Relaxed crystal structures

La6P5 (C2/m), relaxed in r2SCAN+rVV10:
{"group": "C2/m", "cell": {"a": 7.365, "b": 12.738, "c": 7.363, "beta": 109.54}, "sites": [["La", "4i", 0.2401, 0, 0.7584], ["La", "8j", 0.242, 0.1727, 0.2448], ["P", "2a", 0, 0, 0], ["P", "4g", 0, 0.334, 0], ["P", "4h", 0, 0.1666, 0.5]]}

Th2Mn12P7 (P-6), relaxed in r2SCAN+rVV10:
{"group": "P-6", "cell": {"a": 9.693, "c": 3.718}, "sites": [["Th", "1a", 0, 0, 0], ["Th", "1d", "1/3", "2/3", 0.5], ["Mn", "3j", 0.0981, 0.3824, 0], ["Mn", "3j", 0.3926, 0.2158, 0], ["Mn", "3k", 0.0484, 0.7624, 0.5], ["Mn", "3k", 0.5396, 0.108, 0.5], ["P", "1e", "2/3", "1/3", 0], ["P", "3j", 0.0762, 0.6203, 0], ["P", "3k", 0.2551, 0.044, 0.5]]}

Cr2P (Imm2), no spin, relaxed in r2SCAN+rVV10:
{"group": "Imm2", "cell": {"a": 6.348, "b": 10.119, "c": 6.317}, "sites": [["Cr", "2a", 0, 0, 0], ["Cr", "2b", 0, 0.5, 0.4375], ["Cr", "4c", 0.2044, 0, 0.6327], ["Cr", "4d", 0, 0.2144, 0.524], ["Cr", "4d", 0, 0.2876, 0.1038], ["Cr", "8e", 0.2076, 0.3748, 0.7425], ["P", "2a", 0, 0, 0.3466], ["P", "2b", 0, 0.5, 0.9508], ["P", "8e", 0.2273, 0.1654, 0.8712]]}

Dy2Mn12P7 (P-6), relaxed in r2SCAN+rVV10:
{"group": "P-6", "cell": {"a": 9.607, "c": 3.657}, "sites": [["Dy", "1a", 0, 0, 0], ["Dy", "1d", "1/3", "2/3", 0.5], ["Mn", "3j", 0.0987, 0.382, 0], ["Mn", "3j", 0.3917, 0.2177, 0], ["Mn", "3k", 0.051, 0.7644, 0.5], ["Mn", "3k", 0.5357, 0.105, 0.5], ["P", "1e", "2/3", "1/3", 0], ["P", "3j", 0.083, 0.6205, 0], ["P", "3k", 0.2484, 0.0444, 0.5]]}

VCoP (Pnma), relaxed in r2SCAN+rVV10:
{"group": "Pnma", "cell": {"a": 5.802, "b": 3.535, "c": 6.606}, "sites": [["V", "4c", 0.0263, 0.25, 0.1728], ["Co", "4c", 0.1404, 0.25, 0.5618], ["P", "4c", 0.2658, 0.25, 0.8758]]}

Sc2Co12P7 (P-6), relaxed in r2SCAN+rVV10:
{"group": "P-6", "cell": {"a": 8.822, "c": 3.497}, "sites": [["Sc", "1a", 0, 0, 0], ["Sc", "1d", "1/3", "2/3", 0.5], ["Co", "3j", 0.1012, 0.3947, 0], ["Co", "3j", 0.3921, 0.2152, 0], ["Co", "3k", 0.0504, 0.7699, 0.5], ["Co", "3k", 0.5352, 0.102, 0.5], ["P", "1e", "2/3", "1/3", 0], ["P", "3j", 0.0802, 0.6288, 0], ["P", "3k", 0.2576, 0.0421, 0.5]]}

MnNiP (P-62m), relaxed in r2SCAN+rVV10:
{"group": "P-62m", "cell": {"a": 5.892, "c": 3.491}, "sites": [["Mn", "3f", 0.4011, 0, 0], ["Ni", "3g", 0.7454, 0, 0.5], ["P", "1a", 0, 0, 0], ["P", "2d", "1/3", "2/3", 0.5]]}

SrCo2P2 (I4/mmm), relaxed in r2SCAN+rVV10:
{"group": "I4/mmm", "cell": {"a": 3.78, "c": 11.381}, "sites": [["Sr", "2a", 0, 0, 0], ["Co", "4d", 0, 0.5, 0.25], ["P", "4e", 0, 0, 0.3471]]}

EuCu4P3 (P4/mmm), relaxed in r2SCAN+rVV10:
{"group": "P4/mmm", "cell": {"a": 3.992, "c": 7.383}, "sites": [["Eu", "1a", 0, 0, 0], ["Cu", "4i", 0, 0.5, 0.3254], ["P", "1b", 0, 0, 0.5], ["P", "2h", 0.5, 0.5, 0.153]]}

NbMn2P12 (C2/c), relaxed in r2SCAN+rVV10:
{"group": "C2/c", "cell": {"a": 16.087, "b": 5.778, "c": 10.634, "beta": 115.72}, "sites": [["Nb", "4e", 0, 0.1966, 0.25], ["Mn", "8f", 0.1816, 0.3104, 0.0468], ["P", "8f", 0.0334, 0.4486, 0.9295], ["P", "8f", 0.0635, 0.1477, 0.6662], ["P", "8f", 0.1187, 0.0494, 0.508], ["P", "8f", 0.157, 0.3271, 0.2432], ["P", "8f", 0.1787, 0.3255, 0.8377], ["P", "8f", 0.2264, 0.3221, 0.5741]]}

ZrFe2P12 (C2/c), relaxed in r2SCAN+rVV10:
{"group": "C2/c", "cell": {"a": 16.661, "b": 5.767, "c": 10.793, "beta": 117.23}, "sites": [["Zr", "4e", 0, 0.2011, 0.25], ["Fe", "8f", 0.1717, 0.3249, 0.0535], ["P", "8f", 0.0298, 0.4422, 0.932], ["P", "8f", 0.071, 0.1556, 0.6737], ["P", "8f", 0.1196, 0.0386, 0.518], ["P", "8f", 0.1605, 0.3419, 0.2506], ["P", "8f", 0.1872, 0.3151, 0.8575], ["P", "8f", 0.2244, 0.3131, 0.5736]]}
